Relaxed point defects in ZrO2 (Pca21)

Each is one defect in a periodic cell, named by the atoms that it adds and removes. Nearby atoms may have rearranged, and its site needn't be the most stable one. Unless it was free, the lattice is the bulk crystal's, which may come from another functional.

As in place of one Zr atom (AsO64Zr31, charge +1), loosely relaxed in r2SCAN:
96
Lattice="10.5737 0 0 5.2868 -10.1458 0 5.2868 0 -10.1966" pbc="T T T"
Zr 16.004 -8.95 -10.181
Zr 13.395 -6.217 -10.163
Zr 18.652 -6.326 -10.142
Zr 8.107 -1.248 -10.141
As 10.948 -8.842 -10.024
O 20.162 -9.841 -9.17
O 6.77 -0.046 -8.971
O 14.706 -9.977 -8.904
O 12.023 -5.235 -8.883
O 17.314 -5.247 -8.909
O 9.387 -4.876 -8.888
O 14.66 -4.858 -8.903
O 12.085 -0.13 -8.897
O 11.274 -7.945 -8.455
O 16.591 -7.905 -8.395
O 13.947 -7.24 -8.358
O 6.065 -2.818 -8.434
O 11.339 -2.833 -8.438
O 8.675 -2.183 -8.367
O 13.968 -2.107 -8.366
O 8.653 -7.225 -8.325
Zr 5.169 -1.148 -7.716
Zr 13.142 -8.937 -7.617
Zr 18.35 -8.903 -7.631
Zr 10.424 -6.212 -7.604
Zr 15.714 -6.232 -7.624
Zr 7.784 -3.888 -7.628
Zr 13.078 -3.832 -7.629
Zr 10.474 -1.18 -7.631
O 9.178 -9.943 -6.458
O 14.461 -9.956 -6.374
O 6.502 -5.24 -6.353
O 6.533 -0.176 -6.411
O 11.792 -5.216 -6.348
O 9.148 -4.891 -6.349
O 14.43 -4.873 -6.348
O 11.81 -0.168 -6.333
O 12.486 -7.923 -5.873
O 4.591 -2.164 -5.864
O 9.874 -2.199 -5.863
O 7.219 -7.944 -5.834
O 9.861 -7.27 -5.822
O 15.146 -7.276 -5.832
O 7.215 -2.878 -5.839
O 12.499 -2.843 -5.845
Zr 10.738 -8.974 -5.115
Zr 16.019 -8.963 -5.078
Zr 8.09 -6.261 -5.077
Zr 13.383 -6.25 -5.084
Zr 5.436 -3.853 -5.089
Zr 10.735 -3.86 -5.051
Zr 8.101 -1.189 -5.114
Zr 13.396 -1.165 -5.111
O 14.645 -9.97 -3.858
O 9.337 -9.95 -3.839
O 6.702 -5.268 -3.802
O 12.02 -5.265 -3.803
O 9.366 -4.929 -3.81
O 14.66 -4.907 -3.796
O 6.699 -0.21 -3.834
O 12.007 -0.219 -3.733
O 8.672 -2.263 -3.367
O 11.262 -7.956 -3.313
O 6.008 -7.945 -3.293
O 13.945 -7.291 -3.273
O 6.004 -2.884 -3.276
O 11.288 -2.899 -3.253
O 3.364 -2.241 -3.34
O 8.602 -7.278 -3.238
Zr 13.023 -8.979 -2.562
Zr 5.139 -6.29 -2.556
Zr 7.777 -3.9 -2.561
Zr 5.083 -1.201 -2.563
Zr 7.718 -8.956 -2.51
Zr 10.413 -6.277 -2.543
Zr 13.059 -3.908 -2.54
Zr 10.345 -1.173 -2.507
O 8.859 -0.075 -1.453
O 9.001 -10.047 -1.264
O 11.78 -5.269 -1.253
O 9.143 -4.9 -1.261
O 6.176 -10.065 -1.167
O 6.503 -5.324 -1.243
O 3.862 -5.055 -1.235
O 6.338 -0.179 -1.245
O 7.202 -2.901 -0.764
O 1.906 -2.832 -0.785
O 4.531 -2.282 -0.765
O 12.489 -7.952 -0.747
O 9.803 -7.307 -0.75
O 9.838 -2.244 -0.735
O 4.656 -7.584 -0.625
O 7.188 -8.009 -0.546
Zr 5.458 -3.919 -0.007
Zr 10.74 -3.89 -0.023
Zr 8.051 -1.21 -0.028

As in place of one Zr atom (AsO64Zr31, charge -1), loosely relaxed in r2SCAN:
96
Lattice="10.5737 0 0 5.2868 -10.1458 0 5.2868 0 -10.1966" pbc="T T T"
Zr 13.396 -6.22 -10.188
Zr 18.648 -6.249 -10.178
Zr 16.028 -3.88 -10.19
As 10.846 -8.614 -10.134
O 14.631 -9.951 -8.934
O 19.817 -9.971 -8.876
O 17.281 -5.265 -8.902
O 11.996 -5.248 -8.913
O 9.35 -4.857 -8.912
O 14.642 -4.901 -8.913
O 6.751 -0.229 -8.867
O 11.948 -0.198 -8.944
O 11.284 -7.898 -8.455
O 16.567 -7.952 -8.373
O 13.923 -7.272 -8.376
O 5.983 -2.883 -8.358
O 11.284 -2.882 -8.384
O 8.647 -2.195 -8.352
O 13.934 -2.224 -8.383
O 8.628 -7.229 -8.341
Zr 13.058 -8.992 -7.665
Zr 18.344 -8.98 -7.685
Zr 7.75 -3.866 -7.65
Zr 10.403 -1.184 -7.681
Zr 5.112 -1.128 -7.706
Zr 15.695 -6.266 -7.638
Zr 10.377 -6.202 -7.633
Zr 13.052 -3.876 -7.642
O 14.437 -9.953 -6.392
O 9.155 -9.934 -6.352
O 6.483 -5.254 -6.357
O 11.766 -5.244 -6.352
O 9.129 -4.874 -6.358
O 14.413 -4.89 -6.363
O 6.492 -0.167 -6.364
O 11.8 -0.188 -6.408
O 12.489 -7.938 -5.854
O 7.219 -7.951 -5.82
O 9.866 -7.253 -5.827
O 15.141 -7.259 -5.811
O 7.218 -2.878 -5.816
O 12.504 -2.878 -5.818
O 4.577 -2.182 -5.843
O 9.875 -2.179 -5.834
Zr 10.727 -8.958 -5.099
Zr 16.031 -8.968 -5.126
Zr 8.083 -6.269 -5.093
Zr 13.369 -6.258 -5.089
Zr 5.436 -3.869 -5.108
Zr 10.727 -3.862 -5.071
Zr 8.1 -1.181 -5.107
Zr 13.388 -1.18 -5.119
O 14.645 -9.944 -3.86
O 11.991 -0.162 -3.889
O 9.348 -9.966 -3.815
O 6.713 -5.257 -3.813
O 12.005 -5.253 -3.808
O 9.359 -4.901 -3.815
O 14.649 -4.884 -3.82
O 6.711 -0.193 -3.826
O 5.987 -7.959 -3.259
O 11.278 -7.95 -3.283
O 8.631 -7.276 -3.265
O 5.989 -2.881 -3.276
O 3.348 -2.196 -3.288
O 8.653 -2.219 -3.329
O 13.93 -7.254 -3.244
O 11.278 -2.88 -3.249
Zr 7.746 -9.015 -2.559
Zr 13.061 -8.983 -2.555
Zr 5.142 -6.244 -2.566
Zr 7.772 -3.871 -2.555
Zr 10.402 -6.264 -2.549
Zr 13.05 -3.879 -2.533
Zr 5.124 -1.18 -2.549
Zr 10.413 -1.14 -2.512
O 14.317 -10.093 -1.385
O 1.396 -0.369 -1.398
O 9.178 -9.916 -1.269
O 6.516 -5.254 -1.27
O 11.782 -5.278 -1.263
O 3.864 -4.898 -1.274
O 9.146 -4.87 -1.268
O 6.462 -0.168 -1.279
O 7.199 -7.955 -0.696
O 12.535 -7.959 -0.711
O 9.852 -7.248 -0.719
O 1.968 -2.951 -0.666
O 7.212 -2.868 -0.742
O 4.565 -2.187 -0.737
O 9.88 -2.203 -0.716
O 4.652 -7.159 -0.618
Zr 10.727 -8.96 -0.015
Zr 5.448 -3.875 -0.015
Zr 2.775 -1.16 -0.023
Zr 8.101 -1.149 -0.007

As in place of one Zr atom (AsO64Zr31, atomic moments summing to 0.9 μB), loosely relaxed in r2SCAN:
96
Lattice="10.5737 0 0 5.2868 -10.1458 0 5.2868 0 -10.1966" pbc="T T T"
Zr 18.634 -6.273 -10.16
Zr 13.392 -6.218 -10.177
As 10.872 -8.676 -10.01
O 19.935 -9.871 -8.98
O 14.648 -9.952 -8.935
O 17.278 -5.251 -8.904
O 11.992 -5.245 -8.9
O 14.632 -4.879 -8.915
O 9.346 -4.843 -8.906
O 12 -0.171 -8.941
O 6.719 -0.122 -8.934
O 11.257 -7.912 -8.421
O 16.566 -7.934 -8.386
O 13.913 -7.251 -8.359
O 5.992 -2.856 -8.381
O 11.287 -2.868 -8.402
O 8.622 -2.157 -8.356
O 13.928 -2.143 -8.368
O 8.622 -7.207 -8.319
Zr 18.343 -8.946 -7.678
Zr 10.42 -1.178 -7.675
Zr 5.129 -1.132 -7.707
Zr 13.099 -8.973 -7.644
Zr 10.374 -6.171 -7.613
Zr 15.696 -6.25 -7.634
Zr 7.754 -3.856 -7.649
Zr 13.054 -3.851 -7.642
O 9.16 -9.936 -6.402
O 14.449 -9.95 -6.389
O 6.486 -5.247 -6.358
O 11.773 -5.225 -6.35
O 9.129 -4.87 -6.356
O 14.414 -4.878 -6.362
O 6.513 -0.172 -6.392
O 11.802 -0.176 -6.402
O 12.494 -7.933 -5.858
O 4.586 -2.172 -5.851
O 7.22 -7.95 -5.826
O 15.146 -7.257 -5.815
O 9.866 -7.248 -5.816
O 7.216 -2.879 -5.82
O 12.502 -2.864 -5.83
O 9.875 -2.182 -5.848
Zr 10.734 -8.958 -5.112
Zr 16.03 -8.966 -5.117
Zr 8.082 -6.266 -5.088
Zr 13.373 -6.25 -5.087
Zr 5.435 -3.866 -5.103
Zr 10.729 -3.855 -5.059
Zr 8.104 -1.189 -5.11
Zr 13.391 -1.173 -5.131
O 14.645 -9.955 -3.863
O 11.996 -0.178 -3.871
O 9.343 -9.96 -3.835
O 6.702 -5.269 -3.809
O 12.009 -5.256 -3.806
O 9.358 -4.91 -3.814
O 14.653 -4.892 -3.812
O 6.706 -0.198 -3.84
O 5.992 -7.972 -3.254
O 11.272 -7.956 -3.293
O 13.937 -7.267 -3.252
O 5.994 -2.889 -3.274
O 3.35 -2.205 -3.303
O 8.656 -2.232 -3.334
O 8.611 -7.276 -3.244
O 11.287 -2.889 -3.244
Zr 7.739 -9.02 -2.552
Zr 13.058 -8.987 -2.566
Zr 5.143 -6.266 -2.566
Zr 7.774 -3.882 -2.559
Zr 5.116 -1.187 -2.566
Zr 10.399 -6.274 -2.55
Zr 13.059 -3.892 -2.531
Zr 10.409 -1.146 -2.52
O 14.315 -10.093 -1.392
O 9.161 -9.948 -1.279
O 6.513 -5.292 -1.259
O 11.776 -5.286 -1.26
O 3.867 -4.977 -1.261
O 9.143 -4.881 -1.265
O 1.323 -0.31 -1.349
O 6.455 -0.182 -1.283
O 4.553 -2.216 -0.755
O 12.516 -7.958 -0.725
O 9.816 -7.273 -0.724
O 1.966 -2.941 -0.688
O 7.213 -2.883 -0.744
O 9.87 -2.209 -0.721
O 7.163 -8.019 -0.609
O 4.647 -7.306 -0.576
Zr 10.73 -8.965 -0.019
Zr 5.45 -3.889 -0.019
Zr 10.74 -3.885 -0.011
Zr 2.782 -1.169 -0.033
Zr 8.095 -1.163 -0.037
